Relaxed point defects in LuY4Co4Al3 (Cmcm)

Each is one defect in a periodic cell, named by the atoms that it adds and removes. Nearby atoms may have rearranged, and its site needn't be the most stable one. Unless it was free, the lattice is the bulk crystal's, which may come from another functional.

One Y vacancy (Al24Co32Lu8Y31, net moment 0.2 μB), relaxed in r2SCAN:
95
Lattice="-8.6864 0 0 -8.6864 10.1959 0 -17.3728 0 -21.4784" pbc="T T T"
Y -21.716 3.627 -20.753
Y -32.558 8.645 -20.684
Y -28.247 8.645 -20.684
Co -21.716 0.629 -20.486
Co -28.292 5.78 -20.472
Co -23.827 5.78 -20.472
Co -17.373 0.431 -20.327
Al -26.059 6.289 -19.278
Al -21.716 6.365 -19.303
Al -23.886 1.052 -19.125
Al -19.546 1.052 -19.125
Co -21.716 1.876 -18.447
Y -24.08 3.946 -18.289
Y -19.352 3.946 -18.289
Co -28.237 6.854 -18.269
Co -23.882 6.854 -18.269
Co -17.373 1.64 -18.157
Y -26.059 9.11 -17.985
Y -30.402 9.169 -17.969
Al -21.716 3.058 -16.285
Lu -21.716 6.143 -16.321
Lu -26.059 6.179 -16.235
Lu -19.492 1.113 -16.055
Lu -15.254 1.113 -16.055
Al -17.373 3.091 -16.103
Al -28.251 8.118 -16.058
Al -23.867 8.118 -16.058
Y -19.601 4.173 -14.305
Y -15.144 4.173 -14.305
Y -26.059 9.199 -14.197
Y -21.716 9.206 -14.189
Co -13.03 1.895 -13.994
Co -17.373 1.868 -13.924
Co -23.893 6.999 -13.821
Co -19.539 6.999 -13.821
Al -19.553 1.314 -12.994
Al -15.193 1.314 -12.994
Al -21.716 6.334 -13.044
Al -17.373 6.338 -13.035
Co -17.373 0.644 -11.777
Co -13.03 0.663 -11.786
Co -19.546 5.699 -11.758
Co -15.2 5.699 -11.758
Y -17.373 3.605 -11.633
Y -13.03 3.594 -11.588
Y -23.887 8.738 -11.558
Y -19.546 8.738 -11.558
Y -15.225 1.526 -9.888
Y -10.835 1.526 -9.888
Y -21.716 6.599 -9.931
Y -17.373 6.585 -9.945
Co -19.546 4.468 -9.696
Co -15.2 4.468 -9.696
Co -21.716 9.616 -9.721
Co -17.373 9.596 -9.725
Al -17.373 3.814 -8.493
Al -13.03 3.843 -8.488
Al -19.553 8.961 -8.469
Al -15.192 8.961 -8.469
Co -21.716 8.338 -7.585
Co -17.373 8.307 -7.642
Co -15.199 3.246 -7.53
Co -10.861 3.246 -7.53
Y -13.03 0.993 -7.257
Y -19.525 6.102 -7.284
Y -15.221 6.102 -7.284
Y -8.686 0.942 -7.207
Lu -13.03 3.968 -5.414
Lu -8.686 3.958 -5.4
Al -13.03 7.047 -5.369
Al -17.373 7.224 -5.385
Al -10.869 2.008 -5.314
Al -6.503 2.008 -5.314
Lu -19.671 9.082 -5.317
Lu -15.075 9.082 -5.317
Y -15.252 6.117 -3.472
Y -10.807 6.117 -3.472
Y -8.686 0.97 -3.44
Y -4.343 1.089 -3.27
Co -13.03 8.412 -3.206
Co -10.855 3.235 -3.107
Co -6.518 3.235 -3.107
Co -17.373 8.324 -3.101
Al -13.03 3.957 -2.321
Al -8.686 3.831 -2.223
Al -15.196 9.02 -2.236
Al -10.864 9.02 -2.236
Co -10.923 4.562 -1.07
Co -6.45 4.562 -1.07
Co -17.373 9.545 -0.986
Co -13.03 9.576 -1.035
Y -13.03 6.644 -0.894
Y -8.686 6.484 -0.78
Y -6.763 1.665 -0.617
Y -1.924 1.665 -0.617
